Relaxed surfaces of Cd4STe3 (I-42m)

Miller indices refer to the conventional cell with roughly a = 6.3 Å, c = 12.7 Å. A slab's termination, or an adsorbate's site, needn't be the most stable one. Unless it was free, the lattice is the bulk crystal's, which may come from another functional.

A (110) slab (12 Cd, 3 S and 9 Te atoms), relaxed in r2SCAN+rVV10 with the first 8 atoms held:
24
Lattice="7.761 0 0 -2.5587 7.3271 0 0 0 25.7785" pbc="T T F"
Te 0 0 11.683
Cd 0.182 2.829 11.683
S 2.601 3.664 11.683
Cd 2.592 6.222 11.683
Cd 3.815 2.802 13.764
Te 3.881 0 13.93
Te -1.279 3.664 13.93
Cd -1.345 6.465 14.095
Te 2.766 3.546 6.974
S -2.495 7.282 7.15
Cd 0.366 2.355 7.678
Cd 3.1 6.205 7.678
Cd -1.35 6.469 9.236
Te 3.863 0.024 9.446
Te 6.453 3.673 9.446
Cd 3.74 2.855 9.526
Te 2.516 3.724 16.067
S 7.728 0.023 16.157
Cd -0.096 2.606 16.306
Cd 2.71 6.559 16.306
Cd -0.988 6.212 17.723
Cd 4.219 2.515 17.855
Te -1.172 3.621 18.688
Te 1.397 7.24 18.688

A (102) slab (20 Cd, 5 S and 15 Te atoms), relaxed in r2SCAN+rVV10:
40
Lattice="6.3541 0 0 0 17.9356 0 0 0 23.645" pbc="T T F"
Te 3.179 2.13 7.035
Te 3.2 15.719 7.048
Te 3.305 6.829 7.065
S 3.188 11.196 7.412
Cd 1.994 4.516 7.772
Cd 1.975 9.094 7.899
Cd 2.091 13.348 7.914
Cd 1.749 17.886 7.979
Cd 4.736 2.062 9.377
Cd 4.655 15.852 9.441
Te 6.215 4.477 9.533
Cd 4.554 11.226 9.525
Cd 4.47 6.717 9.621
Te 6.218 13.494 9.562
S 6.213 17.903 9.608
Te 6.224 8.951 9.677
Cd 1.335 0.002 11.709
Te 3.09 2.222 11.696
Cd 1.597 4.623 11.742
S 3.094 6.717 11.822
Te 3.078 15.684 11.822
Cd 1.597 8.81 11.903
Te 3.09 11.211 11.949
Cd 1.335 13.432 11.936
Te 6.224 4.482 13.968
Cd 4.47 6.716 14.024
S 6.213 13.466 14.037
Cd 4.554 2.208 14.12
Te 6.215 8.956 14.112
Te 6.218 17.875 14.083
Cd 4.655 15.517 14.204
Cd 4.736 11.371 14.268
Cd 2.091 0.085 15.731
Cd 1.975 4.34 15.746
Cd 1.749 13.483 15.666
Cd 1.994 8.918 15.873
S 3.188 2.238 16.233
Te 3.305 6.604 16.58
Te 3.179 11.303 16.61
Te 3.2 15.65 16.597

A (001) slab (8 Cd, 2 S and 6 Te atoms), relaxed in r2SCAN+rVV10 with the first 6 atoms held:
16
Lattice="6.3541 0 0 0 6.3541 0 0 0 27.0364" pbc="T T F"
Te 3.177 0 11.843
Te 0 3.177 11.843
Cd 4.648 1.706 13.518
Cd 1.706 4.648 13.518
Te 0 0 15.007
S 3.177 3.177 15.007
Cd 4.812 1.543 8.505
Te 2.957 3.397 8.47
S 0.116 6.238 8.729
Cd 1.527 1.511 10.14
Cd 4.843 4.827 10.14
Cd 1.688 1.714 16.523
Cd 4.64 4.666 16.523
Te 3.438 0.264 18.244
Te 6.09 2.916 18.244
Cd 1.451 4.903 18.334

A (103) slab (24 Cd, 6 S and 18 Te atoms), relaxed in r2SCAN+rVV10 with the first 18 atoms held:
48
Lattice="11.8737 0 0 3.4004 12.2449 0 0 0 24.924" pbc="T T F"
Te 9.31 4.009 10.705
Te 11.01 10.132 10.705
Cd 11.965 4.799 11.157
Cd 13.665 10.921 11.157
S 1.672 2.833 11.583
S 3.373 8.955 11.583
Cd 4.041 3.702 12.01
Cd 5.741 9.825 12.01
Te 5.909 1.656 12.462
Te 7.609 7.779 12.462
Cd 8.439 2.724 13.044
Cd 10.14 8.847 13.044
Te 10.146 0.48 13.341
Te 11.846 6.602 13.341
Cd 0.891 1.523 13.638
Cd 2.592 7.645 13.638
Te 4.209 5.426 14.219
Te 5.909 11.548 14.219
Te 2.347 2.66 6.914
Cd 4.745 2.819 8.046
S 6.655 1.254 8.118
S 8.57 7.344 8.085
Te 12.746 6.007 8.688
Cd 7.576 9.374 8.725
Te 10.962 0.019 8.791
Cd 8.867 1.75 9.085
Cd 10.808 7.85 9.14
Cd 1.249 1.759 9.217
Te 5.044 5.163 9.744
Te 6.505 11.493 9.83
Cd 3.015 7.064 9.986
Cd 7.618 6.142 10.139
Cd 5.829 0.053 10.151
Cd 6.875 6.207 14.728
Cd 5.207 0.228 14.765
S 10.336 10.522 14.97
S 8.466 4.239 15.103
Cd 10.977 4.601 15.068
Cd 12.989 11.45 15.847
Cd 3.277 3.44 15.925
Cd 4.884 9.596 15.935
Te 14.149 8.907 16.127
Te 12.531 2.718 16.228
Cd 8.7 9.307 16.173
Cd 7.774 2.358 16.746
Te 5.077 1.733 17.105
Te 6.75 7.82 17.111
Te 9.421 0.727 18.07
